Relaxed structures from a DFT study of the reaction O-H* + O-Hf(C5H5)(NMe2)2* → (O)2Hf(C5H5)(NMe2)* + HNMe2 (later ligand exchange; following O-H* + HfCp(NMe2)3 → O-Hf(C5H5)(NMe2)2* + HNMe2; the grafted Hf is bonded to two O and one OH of the surface) on hydroxylated monoclinic HfO2(001), with 7.6 bridging OH per nm²

They can include metastable forms and reference structures, such as a clean host or a free molecule. Learned potentials proposed many of the starting structures, and made any amorphous part.

A slab (C9H32Hf33N2O72), relaxed in r2SCAN+rVV10 with the first 36 atoms held:
148
Lattice="10.179 0 0 0 10.3684 0 0 0 27.5" pbc="T T F"
H 3.292 1.962 6
H 8.381 1.962 6.001
H 3.289 7.146 6
H 8.379 7.145 6
O 3.831 1.323 6.473
O 8.92 1.323 6.473
O 3.829 6.508 6.472
O 8.919 6.507 6.472
H 0.565 0.193 6.641
H 5.654 0.192 6.641
H 0.564 5.377 6.64
H 5.653 5.374 6.643
O 4.339 3.886 6.775
O 9.429 3.885 6.775
O 4.34 9.069 6.774
O 9.429 9.069 6.774
O 1.188 0.791 7.1
O 6.277 0.791 7.099
O 1.187 5.975 7.099
O 6.276 5.973 7.1
Hf 2.993 4.966 7.691
Hf 8.083 4.966 7.691
Hf 2.994 10.15 7.691
Hf 8.083 10.15 7.691
Hf 5.069 2.405 7.925
Hf 10.159 2.406 7.924
Hf 5.069 7.59 7.924
Hf 10.158 7.59 7.924
O 1.733 3.438 8.218
O 6.823 3.437 8.218
O 1.733 8.621 8.218
O 6.823 8.621 8.218
O 3.591 1.225 9.029
O 8.681 1.225 9.029
O 3.591 6.409 9.028
O 8.681 6.409 9.028
O 4.037 3.887 9.309
O 9.12 3.887 9.319
O 4.035 9.071 9.307
O 9.125 9.071 9.309
O 0.815 1.644 9.834
O 5.901 1.65 9.834
O 0.811 6.826 9.838
O 5.907 6.829 9.835
Hf 2.465 2.771 10.199
Hf 7.546 2.777 10.209
Hf 2.463 7.953 10.195
Hf 7.556 7.957 10.203
Hf 4.697 0.219 10.65
Hf 9.789 0.219 10.652
Hf 4.714 5.396 10.656
Hf 9.784 5.401 10.66
O 1.293 4.257 10.939
O 1.296 9.447 10.936
O 6.394 9.455 10.927
O 6.4 4.262 10.962
O 3.126 1.327 11.596
O 8.215 1.329 11.599
O 3.138 6.509 11.587
O 8.214 6.509 11.619
O 3.626 3.836 11.867
O 8.71 3.841 11.904
O 3.615 9.026 11.861
O 8.714 9.011 11.869
O 0.348 0.898 12.538
O 5.454 0.908 12.522
O 0.357 6.077 12.534
O 5.461 6.084 12.534
Hf 2.048 4.934 12.807
Hf 2.042 10.126 12.81
Hf 7.158 10.152 12.794
Hf 7.167 4.96 12.863
Hf 4.275 7.575 13.241
Hf 4.288 2.398 13.265
Hf 9.369 2.402 13.3
Hf 9.373 7.565 13.284
O 0.858 3.492 13.618
O 5.964 3.505 13.623
O 0.861 8.666 13.605
O 5.946 8.706 13.579
O 2.701 6.452 14.136
O 2.7 1.271 14.16
O 7.785 1.286 14.182
O 7.803 6.483 14.236
O 3.165 3.926 14.415
O 3.171 9.122 14.427
O 8.268 9.15 14.409
O 8.289 3.988 14.511
O 5.003 6.943 15.202
O 10.071 1.734 15.28
O 4.979 1.772 15.258
O 10.097 6.923 15.299
Hf 6.736 7.998 15.449
Hf 1.665 2.742 15.526
Hf 6.766 2.76 15.53
Hf 1.69 7.941 15.523
Hf 3.763 5.389 15.735
Hf 3.721 0.228 15.774
Hf 8.808 0.178 15.817
Hf 8.857 5.438 15.977
O 0.47 4.33 16.328
O 5.557 4.405 16.319
O 0.482 9.568 16.272
O 5.537 9.615 16.284
O 2.398 1.316 16.726
O 7.428 1.263 16.718
H 6.166 5.042 16.745
O 2.525 6.536 16.676
H 6.18 10.258 16.663
O 7.323 6.515 16.768
H 1.074 10.155 16.78
H 1.06 4.831 16.914
O 7.961 8.95 16.945
O 7.933 3.81 17.022
O 2.895 3.878 16.98
O 2.883 9.073 17.004
H 3.424 3.227 17.447
H 8.446 3.158 17.506
H 3.393 8.413 17.478
H 4.834 7.139 17.919
H 9.096 0.413 18.31
H 0.832 7.438 18.266
H 1.335 5.759 18.502
N 9.399 6.062 18.457
Hf 7.936 7.702 18.522
C 0.585 6.508 18.774
C 5.417 7.252 18.823
H 0.556 0.032 18.929
H 9.87 4.07 19.03
C 9.658 0 19.154
H 8.163 4.51 19.23
H 5.408 9.457 19.151
C 9.18 4.881 19.306
H 6.025 5.162 19.253
C 6.053 6.208 19.521
C 5.727 8.474 19.464
N 9.186 9.048 19.492
H 0.699 6.679 19.851
H 9.484 0.704 19.984
H 9.387 5.121 20.359
C 6.747 6.779 20.614
C 6.538 8.176 20.584
C 9.65 8.714 20.824
H 0.569 8.731 20.89
H 9.329 7.713 21.125
H 7.328 6.238 21.347
H 6.941 8.895 21.278
H 9.271 9.425 21.578

A slab (C9H32Hf33N2O72), relaxed in r2SCAN+rVV10 with the first 36 atoms held:
148
Lattice="10.179 0 0 0 10.3684 0 0 0 27.5" pbc="T T F"
H 3.292 1.962 6
H 8.381 1.962 6.001
H 3.289 7.146 6
H 8.379 7.145 6
O 3.831 1.323 6.473
O 8.92 1.323 6.473
O 3.829 6.508 6.472
O 8.919 6.507 6.472
H 0.565 0.193 6.641
H 5.654 0.192 6.641
H 0.564 5.377 6.64
H 5.653 5.374 6.643
O 4.339 3.886 6.775
O 9.429 3.885 6.775
O 4.34 9.069 6.774
O 9.429 9.069 6.774
O 1.188 0.791 7.1
O 6.277 0.791 7.099
O 1.187 5.975 7.099
O 6.276 5.973 7.1
Hf 2.993 4.966 7.691
Hf 8.083 4.966 7.691
Hf 2.994 10.15 7.691
Hf 8.083 10.15 7.691
Hf 5.069 2.405 7.925
Hf 10.159 2.406 7.924
Hf 5.069 7.59 7.924
Hf 10.158 7.59 7.924
O 1.733 3.438 8.218
O 6.823 3.437 8.218
O 1.733 8.621 8.218
O 6.823 8.621 8.218
O 3.591 1.225 9.029
O 8.681 1.225 9.029
O 3.591 6.409 9.028
O 8.681 6.409 9.028
O 4.038 3.888 9.308
O 9.121 3.889 9.318
O 4.034 9.071 9.305
O 9.125 9.071 9.305
O 0.814 1.646 9.835
O 5.898 1.653 9.838
O 0.809 6.829 9.84
O 5.904 6.833 9.841
Hf 2.464 2.772 10.197
Hf 7.547 2.778 10.209
Hf 2.464 7.952 10.194
Hf 7.558 7.954 10.203
Hf 4.696 0.216 10.648
Hf 9.787 0.216 10.651
Hf 4.716 5.394 10.659
Hf 9.785 5.401 10.663
O 1.298 4.264 10.934
O 1.297 9.446 10.933
O 6.393 9.452 10.924
O 6.406 4.272 10.956
O 3.125 1.325 11.593
O 8.214 1.327 11.595
O 3.137 6.507 11.59
O 8.209 6.507 11.628
O 3.627 3.834 11.862
O 8.714 3.841 11.898
O 3.615 9.021 11.857
O 8.715 9.004 11.858
O 0.345 0.891 12.537
O 5.445 0.891 12.526
O 0.353 6.072 12.544
O 5.451 6.069 12.554
Hf 2.054 4.94 12.805
Hf 2.041 10.125 12.804
Hf 7.156 10.142 12.787
Hf 7.169 4.958 12.866
Hf 4.272 7.576 13.246
Hf 4.293 2.397 13.256
Hf 9.377 2.409 13.29
Hf 9.36 7.561 13.293
O 0.882 3.475 13.598
O 5.99 3.469 13.587
O 0.851 8.667 13.607
O 5.943 8.694 13.584
O 2.698 6.459 14.143
O 2.708 1.274 14.154
O 7.796 1.281 14.171
O 7.782 6.478 14.262
O 3.18 3.94 14.412
O 3.165 9.128 14.413
O 8.261 9.146 14.381
O 8.3 3.987 14.501
O 4.969 6.97 15.242
O 10.086 1.743 15.268
O 4.983 1.776 15.256
O 10.074 6.943 15.315
Hf 1.68 2.739 15.511
Hf 6.782 2.742 15.504
Hf 1.676 7.948 15.52
Hf 6.726 7.99 15.468
Hf 3.734 0.221 15.761
Hf 8.826 0.176 15.78
Hf 3.747 5.4 15.751
Hf 8.858 5.431 16.006
O 5.58 4.412 16.22
O 0.498 4.349 16.28
O 0.51 9.598 16.298
O 5.56 9.636 16.274
H 6.172 5.067 16.644
O 7.465 1.247 16.715
O 2.384 1.282 16.714
O 2.424 6.494 16.672
H 1.128 10.244 16.706
H 6.202 10.282 16.652
H 1.101 4.907 16.804
O 7.326 6.518 16.831
O 8.012 8.944 16.866
O 7.939 3.773 16.995
O 2.925 3.851 16.975
O 2.94 9.028 16.98
H 3.567 8.376 17.308
H 3.464 3.197 17.428
H 8.4 3.117 17.521
N 9.32 5.978 18.398
H 4.302 6.476 18.376
H 1.172 6.602 18.352
H 9.631 0.287 18.481
H 5.809 5.546 18.485
Hf 8.001 7.783 18.489
H 0.933 4.911 18.775
C 0.521 5.924 18.891
C 5.24 6.345 18.949
H 7.526 4.986 19.017
N 5.992 7.582 19.043
C 9.295 9.938 19.215
C 8.562 5.107 19.318
H 4.15 8.578 19.302
H 9.004 4.102 19.357
H 0.846 8.566 19.351
H 7.272 0.319 19.701
C 5.154 8.538 19.747
C 10.034 8.84 19.68
H 5.556 9.546 19.706
H 4.927 5.987 19.944
C 8.048 9.958 19.872
H 0.58 6.156 19.96
H 8.596 5.492 20.348
C 9.249 8.186 20.666
H 5.008 8.264 20.805
C 8.031 8.882 20.791
H 9.544 7.328 21.249
H 7.223 8.626 21.458

A slab (C9H32Hf33N2O72), relaxed in r2SCAN+rVV10 with the first 36 atoms held:
148
Lattice="10.179 0 0 0 10.3684 0 0 0 27.5" pbc="T T F"
H 3.292 1.962 6
H 8.381 1.962 6.001
H 3.289 7.146 6
H 8.379 7.145 6
O 3.831 1.323 6.473
O 8.92 1.323 6.473
O 3.829 6.508 6.472
O 8.919 6.507 6.472
H 0.565 0.193 6.641
H 5.654 0.192 6.641
H 0.564 5.377 6.64
H 5.653 5.374 6.643
O 4.339 3.886 6.775
O 9.429 3.885 6.775
O 4.34 9.069 6.774
O 9.429 9.069 6.774
O 1.188 0.791 7.1
O 6.277 0.791 7.099
O 1.187 5.975 7.099
O 6.276 5.973 7.1
Hf 2.993 4.966 7.691
Hf 8.083 4.966 7.691
Hf 2.994 10.15 7.691
Hf 8.083 10.15 7.691
Hf 5.069 2.405 7.925
Hf 10.159 2.406 7.924
Hf 5.069 7.59 7.924
Hf 10.158 7.59 7.924
O 1.733 3.438 8.218
O 6.823 3.437 8.218
O 1.733 8.621 8.218
O 6.823 8.621 8.218
O 3.591 1.225 9.029
O 8.681 1.225 9.029
O 3.591 6.409 9.028
O 8.681 6.409 9.028
O 4.035 3.886 9.309
O 9.122 3.887 9.308
O 4.031 9.07 9.322
O 9.125 9.072 9.316
O 0.812 1.649 9.844
O 5.907 1.632 9.83
O 0.812 6.835 9.834
O 5.909 6.82 9.826
Hf 2.467 2.772 10.202
Hf 7.551 2.766 10.196
Hf 2.453 7.966 10.214
Hf 7.554 7.952 10.2
Hf 9.788 5.403 10.648
Hf 4.697 0.218 10.658
Hf 9.804 0.212 10.667
Hf 4.695 5.406 10.65
O 6.373 4.245 10.949
O 1.301 4.263 10.937
O 6.38 9.43 10.957
O 1.313 9.457 10.964
O 3.134 1.322 11.597
O 8.222 1.328 11.598
O 3.129 6.518 11.595
O 8.22 6.509 11.586
O 3.62 3.828 11.871
O 8.705 3.845 11.863
O 3.625 9.038 11.914
O 8.712 9.022 11.879
O 5.459 0.909 12.529
O 0.366 6.088 12.521
O 5.45 6.102 12.519
O 0.351 0.888 12.564
Hf 7.125 4.94 12.812
Hf 2.06 4.95 12.808
Hf 7.138 10.127 12.811
Hf 2.085 10.158 12.883
Hf 9.374 2.418 13.249
Hf 4.256 2.373 13.28
Hf 4.284 7.595 13.282
Hf 9.389 7.577 13.261
O 0.845 3.523 13.609
O 0.897 8.676 13.611
O 5.956 8.698 13.647
O 5.928 3.496 13.654
O 7.822 6.442 14.137
O 2.673 1.344 14.155
O 7.791 1.284 14.168
O 2.711 6.48 14.164
O 8.24 3.927 14.416
O 3.172 3.962 14.416
O 8.273 9.118 14.443
O 3.223 9.175 14.552
O 5.034 6.868 15.211
O 4.99 1.708 15.305
O 10.039 1.803 15.277
O 10.086 6.947 15.257
Hf 1.694 2.725 15.516
Hf 6.742 2.727 15.511
Hf 6.735 7.926 15.532
Hf 1.69 7.957 15.52
Hf 8.862 0.221 15.716
Hf 8.847 5.384 15.747
Hf 3.733 5.397 15.774
Hf 3.893 0.159 16.124
O 0.474 9.628 16.25
O 0.458 4.385 16.329
O 5.576 4.369 16.323
O 5.665 9.382 16.491
H 1.126 10.293 16.596
O 7.391 1.139 16.728
O 2.296 1.234 16.703
H 1.091 5.009 16.743
H 6.203 5 16.732
O 2.364 6.448 16.698
O 7.528 6.464 16.698
O 2.893 3.839 16.937
O 8.009 3.77 16.962
O 8.149 9.03 17.033
O 2.794 8.958 17.06
H 8.688 3.182 17.307
H 3.453 3.23 17.422
H 8.724 8.344 17.387
H 4.627 7.72 17.669
H 2.996 8.333 17.757
H 5.101 2.644 17.951
H 5.417 6.256 18.259
Hf 6.652 10.001 18.305
N 4.639 0.609 18.377
H 9.558 1.052 18.542
C 5.088 7.27 18.542
C 4.568 2.036 18.686
H 3.514 2.337 18.75
N 6.204 8.065 19.016
H 2.724 0.231 19.212
C 8.762 0.795 19.231
H 7.454 2.593 19.195
H 4.32 7.125 19.322
H 7.234 6.267 19.356
H 3.873 9.255 19.382
C 3.774 10.336 19.389
C 7.675 1.616 19.598
H 4.996 2.278 19.664
C 6.959 7.185 19.897
H 9.352 9.121 19.871
C 8.658 9.946 19.94
H 7.878 7.632 20.26
H 4.046 0.308 20.397
C 6.907 0.905 20.545
H 6.364 6.879 20.772
C 7.513 10.023 20.762
H 6.018 1.257 21.044
H 7.143 9.261 21.426

A slab (C9H32Hf33N2O72), relaxed in r2SCAN+rVV10 with the first 36 atoms held:
148
Lattice="10.179 0 0 0 10.3684 0 0 0 27.5" pbc="T T F"
H 3.292 1.962 6
H 8.381 1.962 6.001
H 3.289 7.146 6
H 8.379 7.145 6
O 3.831 1.323 6.473
O 8.92 1.324 6.473
O 3.829 6.508 6.472
O 8.919 6.507 6.472
H 0.565 0.193 6.641
H 5.654 0.192 6.641
H 0.564 5.377 6.64
H 5.653 5.374 6.643
O 4.339 3.886 6.775
O 9.429 3.885 6.775
O 4.34 9.07 6.774
O 9.429 9.07 6.774
O 1.188 0.791 7.1
O 6.277 0.791 7.099
O 1.187 5.975 7.099
O 6.276 5.973 7.1
Hf 2.993 4.966 7.691
Hf 8.083 4.966 7.691
Hf 2.994 10.15 7.691
Hf 8.083 10.15 7.691
Hf 5.069 2.406 7.925
Hf 10.158 2.406 7.924
Hf 5.069 7.59 7.924
Hf 10.158 7.59 7.924
O 1.733 3.438 8.218
O 6.823 3.437 8.218
O 1.733 8.621 8.218
O 6.823 8.621 8.218
O 3.591 1.225 9.029
O 8.681 1.225 9.029
O 3.592 6.409 9.028
O 8.681 6.409 9.028
O 4.035 3.885 9.319
O 9.123 3.889 9.32
O 4.036 9.07 9.304
O 9.123 9.072 9.303
O 5.906 1.641 9.824
O 0.811 1.653 9.839
O 0.809 6.834 9.848
O 5.91 6.817 9.83
Hf 2.455 2.783 10.211
Hf 7.549 2.771 10.204
Hf 7.555 7.95 10.195
Hf 2.467 7.954 10.197
Hf 4.691 0.222 10.646
Hf 9.785 0.219 10.647
Hf 4.713 5.395 10.66
Hf 9.802 5.395 10.67
O 1.294 9.446 10.933
O 6.377 9.438 10.931
O 6.393 4.246 10.972
O 1.314 4.277 10.954
O 3.12 1.331 11.597
O 8.216 1.326 11.584
O 3.139 6.503 11.593
O 8.219 6.506 11.611
O 8.704 9.012 11.848
O 3.627 3.847 11.9
O 8.72 3.839 11.895
O 3.611 9.019 11.856
O 0.341 0.884 12.538
O 5.454 0.926 12.506
O 5.468 6.088 12.53
O 0.348 6.057 12.574
Hf 7.163 4.952 12.849
Hf 2.041 10.125 12.805
Hf 7.137 10.14 12.784
Hf 2.082 4.958 12.873
Hf 4.249 7.551 13.248
Hf 4.269 2.4 13.271
Hf 9.4 2.417 13.281
Hf 9.357 7.582 13.258
O 0.942 3.439 13.587
O 5.952 3.512 13.647
O 0.837 8.679 13.612
O 5.918 8.699 13.613
O 7.823 1.278 14.135
O 2.675 6.502 14.15
O 2.706 1.273 14.161
O 7.793 6.485 14.21
O 3.153 9.123 14.4
O 8.24 9.136 14.373
O 3.241 3.977 14.533
O 8.29 3.973 14.481
O 5.01 1.658 15.199
O 4.963 6.918 15.22
O 10.099 1.761 15.283
O 10.013 7.001 15.326
Hf 6.716 7.931 15.449
Hf 1.724 2.746 15.527
Hf 6.719 2.712 15.482
Hf 1.68 7.888 15.504
Hf 8.851 0.191 15.728
Hf 3.744 0.159 15.76
Hf 8.885 5.428 15.901
O 0.526 4.407 16.148
Hf 3.89 5.378 16.053
O 0.488 9.568 16.325
O 5.587 9.571 16.308
O 5.584 4.123 16.536
H 1.153 5.085 16.528
O 2.418 1.231 16.713
O 7.463 1.193 16.675
O 2.263 6.347 16.654
O 7.19 6.316 16.694
H 1.114 10.203 16.735
H 6.231 10.236 16.65
O 2.949 8.916 16.943
O 8.045 8.917 16.884
O 8.001 3.674 16.952
O 2.871 3.76 17.092
H 8.772 8.352 17.162
H 3.549 8.257 17.306
H 8.561 3.021 17.381
H 3.415 3.051 17.449
H 6.147 7.859 18.104
Hf 6.663 4.912 18.158
N 8.964 5.583 18.306
N 4.784 6.194 18.266
H 10.07 3.766 18.484
H 6.017 1.779 18.685
H 0.829 5.223 18.719
H 9.975 7.433 18.691
C 5.347 7.477 18.73
H 8.198 7.517 18.737
H 4.588 8.267 18.809
C 10.027 4.77 18.904
H 3.095 5.07 18.919
H 2.896 6.807 18.994
C 9.056 6.887 18.966
C 3.615 5.995 19.146
C 6.208 2.635 19.315
H 8.419 2.556 19.526
C 7.487 3.055 19.741
H 4.196 3.495 19.671
C 5.262 3.543 19.819
H 5.747 7.379 19.757
H 9.913 4.681 19.993
H 9.09 6.774 20.06
H 3.892 6.002 20.207
C 7.331 4.223 20.519
C 5.957 4.531 20.561
H 8.117 4.783 21.001
H 5.521 5.358 21.099

A slab (C7H25Hf33NO72), relaxed in r2SCAN+rVV10 with the first 36 atoms held:
138
Lattice="10.179 0 0 0 10.3684 0 0 0 27.5" pbc="T T F"
H 3.292 1.962 6
H 8.381 1.962 6.001
H 3.289 7.146 6
H 8.379 7.145 6
O 3.831 1.323 6.473
O 8.92 1.324 6.473
O 3.829 6.508 6.472
O 8.919 6.507 6.472
H 0.565 0.193 6.641
H 5.654 0.192 6.641
H 0.564 5.377 6.64
H 5.653 5.374 6.643
O 4.339 3.886 6.775
O 9.429 3.885 6.775
O 4.34 9.07 6.774
O 9.429 9.07 6.774
O 1.188 0.791 7.1
O 6.277 0.791 7.099
O 1.187 5.975 7.099
O 6.276 5.973 7.1
Hf 2.993 4.966 7.691
Hf 8.083 4.966 7.691
Hf 2.994 10.15 7.691
Hf 8.083 10.15 7.691
Hf 5.069 2.406 7.925
Hf 10.158 2.406 7.924
Hf 5.069 7.59 7.924
Hf 10.158 7.59 7.924
O 1.733 3.438 8.218
O 6.823 3.437 8.218
O 1.733 8.621 8.218
O 6.823 8.621 8.218
O 3.591 1.225 9.029
O 8.681 1.225 9.029
O 3.592 6.409 9.028
O 8.681 6.409 9.028
O 4.032 3.887 9.319
O 9.128 3.891 9.305
O 4.037 9.07 9.307
O 9.121 9.069 9.308
O 5.911 1.634 9.822
O 0.808 1.655 9.841
O 0.811 6.836 9.848
O 5.908 6.815 9.829
Hf 2.456 2.78 10.213
Hf 7.556 2.77 10.193
Hf 2.469 7.954 10.201
Hf 7.55 7.95 10.199
Hf 9.791 0.21 10.645
Hf 4.695 0.224 10.65
Hf 4.691 5.403 10.66
Hf 9.805 5.393 10.666
O 1.309 9.449 10.925
O 6.37 4.243 10.956
O 1.318 4.28 10.953
O 6.372 9.427 10.953
O 3.127 1.328 11.595
O 8.218 1.318 11.583
O 3.123 6.508 11.613
O 8.22 6.509 11.61
O 8.708 3.827 11.84
O 3.627 3.852 11.904
O 3.628 9.008 11.87
O 8.701 9.021 11.866
O 0.356 0.873 12.523
O 5.458 0.932 12.51
O 5.462 6.111 12.522
O 0.341 6.054 12.58
Hf 7.14 4.95 12.796
Hf 2.06 10.128 12.801
Hf 7.134 10.142 12.804
Hf 2.084 4.959 12.876
Hf 9.39 2.39 13.237
Hf 4.285 2.413 13.296
Hf 4.26 7.561 13.287
Hf 9.361 7.588 13.27
O 0.908 3.458 13.574
O 0.851 8.674 13.588
O 5.941 3.553 13.668
O 5.918 8.709 13.667
O 7.811 1.283 14.14
O 2.701 1.283 14.154
O 2.714 6.49 14.206
O 7.752 6.463 14.214
O 8.312 3.941 14.351
O 3.158 9.132 14.407
O 8.24 9.143 14.416
O 3.203 3.971 14.523
O 5.016 1.69 15.206
O 10.073 1.773 15.251
O 5.029 6.891 15.32
O 10.006 7.006 15.279
Hf 1.68 2.761 15.514
Hf 6.757 2.765 15.529
Hf 1.648 7.924 15.51
Hf 6.741 7.983 15.505
Hf 8.864 5.331 15.705
Hf 3.738 0.203 15.754
Hf 8.82 0.239 15.767
Hf 3.8 5.389 16.062
O 0.496 4.472 16.172
O 0.452 9.596 16.308
O 5.574 9.591 16.336
O 5.487 4.117 16.544
H 1.124 5.17 16.524
O 7.417 1.243 16.693
O 2.403 1.273 16.697
O 2.212 6.415 16.713
H 1.09 10.211 16.725
H 6.204 10.267 16.692
O 7.464 6.455 16.845
O 7.959 3.903 16.851
O 2.882 9.003 16.913
O 8.019 8.993 16.961
O 2.769 3.783 17.062
H 8.67 8.371 17.298
H 3.289 3.07 17.444
H 3.353 8.417 17.507
Hf 6.669 5.007 17.976
H 5.093 7.962 17.975
N 4.643 5.903 18.259
C 4.635 7.293 18.706
H 3.606 7.618 18.923
H 9.714 4.933 18.97
H 2.779 5.345 19.115
H 4.005 4.078 19.166
C 3.849 5.154 19.253
H 8.279 2.718 19.359
C 8.755 4.889 19.468
H 5.182 7.433 19.648
C 8.004 3.71 19.685
C 8.019 5.98 19.976
H 8.318 7.019 19.95
C 6.795 4.074 20.318
H 4.124 5.446 20.273
C 6.807 5.482 20.496
H 6.011 3.401 20.632
H 6.043 6.063 20.985

A slab (C7H25Hf33NO72), relaxed in r2SCAN+rVV10 with the first 36 atoms held:
138
Lattice="10.179 0 0 0 10.3684 0 0 0 27.5" pbc="T T F"
H 3.292 1.962 6
H 8.381 1.962 6.001
H 3.289 7.146 6
H 8.379 7.145 6
O 3.831 1.323 6.473
O 8.92 1.324 6.473
O 3.829 6.508 6.472
O 8.919 6.507 6.472
H 0.565 0.193 6.641
H 5.654 0.192 6.641
H 0.564 5.377 6.64
H 5.653 5.374 6.643
O 4.339 3.886 6.775
O 9.429 3.885 6.775
O 4.34 9.07 6.774
O 9.429 9.07 6.774
O 1.188 0.791 7.1
O 6.277 0.791 7.099
O 1.187 5.975 7.099
O 6.276 5.973 7.1
Hf 2.993 4.966 7.691
Hf 8.083 4.966 7.691
Hf 2.994 10.15 7.691
Hf 8.083 10.15 7.691
Hf 5.069 2.406 7.925
Hf 10.158 2.406 7.924
Hf 5.069 7.59 7.924
Hf 10.158 7.59 7.924
O 1.733 3.438 8.218
O 6.823 3.437 8.218
O 1.733 8.621 8.218
O 6.823 8.621 8.218
O 3.591 1.225 9.029
O 8.681 1.225 9.029
O 3.592 6.409 9.028
O 8.681 6.409 9.028
O 4.038 3.887 9.312
O 9.121 3.891 9.314
O 4.035 9.07 9.307
O 9.123 9.07 9.307
O 5.905 1.641 9.826
O 0.812 1.652 9.842
O 0.807 6.837 9.847
O 5.909 6.82 9.831
Hf 2.463 2.777 10.205
Hf 7.547 2.776 10.202
Hf 2.467 7.952 10.198
Hf 7.554 7.953 10.201
Hf 4.694 0.22 10.649
Hf 9.791 0.213 10.648
Hf 4.71 5.397 10.662
Hf 9.789 5.4 10.662
O 1.31 4.283 10.928
O 1.302 9.444 10.932
O 6.384 9.441 10.937
O 6.387 4.25 10.972
O 3.126 1.324 11.595
O 8.219 1.326 11.585
O 3.132 6.506 11.601
O 8.213 6.51 11.616
O 3.627 3.839 11.875
O 8.71 3.84 11.876
O 3.618 9.019 11.869
O 8.71 9.009 11.862
O 0.337 0.862 12.541
O 5.467 0.928 12.506
O 5.466 6.1 12.533
O 0.339 6.056 12.57
Hf 2.055 4.939 12.825
Hf 2.042 10.115 12.812
Hf 7.153 10.149 12.791
Hf 7.168 4.965 12.851
Hf 4.29 2.394 13.266
Hf 9.379 2.406 13.261
Hf 4.26 7.562 13.264
Hf 9.364 7.581 13.287
O 0.92 3.422 13.545
O 0.865 8.653 13.615
O 5.917 8.721 13.617
O 5.941 3.549 13.662
O 7.797 1.3 14.146
O 2.712 1.259 14.153
O 2.697 6.449 14.174
O 7.797 6.479 14.234
O 3.194 3.931 14.44
O 8.322 3.961 14.449
O 3.16 9.112 14.432
O 8.247 9.159 14.393
O 4.98 1.727 15.231
O 4.983 6.93 15.241
O 10.085 1.765 15.263
O 10.043 7.002 15.342
Hf 1.7 2.71 15.497
Hf 6.74 2.777 15.528
Hf 1.687 7.916 15.548
Hf 6.712 8.004 15.469
Hf 3.748 0.187 15.774
Hf 8.816 0.239 15.761
Hf 3.79 5.333 15.819
Hf 8.918 5.374 15.886
O 0.582 4.438 16.086
O 0.481 9.583 16.31
O 5.573 9.592 16.348
O 5.492 4.321 16.502
H 1.159 5.038 16.61
O 7.373 1.2 16.663
O 2.401 1.25 16.708
O 2.41 6.43 16.72
O 7.257 6.486 16.74
H 1.098 10.208 16.746
H 6.216 10.282 16.669
O 7.903 3.762 16.925
O 8.045 8.985 16.916
O 2.853 3.798 17.012
O 2.929 8.992 16.994
H 8.755 8.382 17.157
H 3.432 3.133 17.393
H 3.489 8.339 17.42
Hf 6.819 5.021 17.978
N 9.065 5.506 18.241
H 9.667 3.489 18.436
H 0.216 7.171 18.433
H 3.787 5.976 18.749
H 8.665 7.534 18.709
H 0.77 4.662 18.779
C 9.447 6.786 18.839
C 9.874 4.461 18.881
C 4.696 5.696 19.268
H 4.452 3.491 19.489
H 5.76 7.636 19.553
C 5.039 4.38 19.67
C 5.719 6.567 19.712
H 9.601 6.684 19.922
H 9.657 4.41 19.959
C 6.275 4.437 20.354
C 6.698 5.792 20.375
H 6.803 3.599 20.787
H 7.605 6.163 20.826
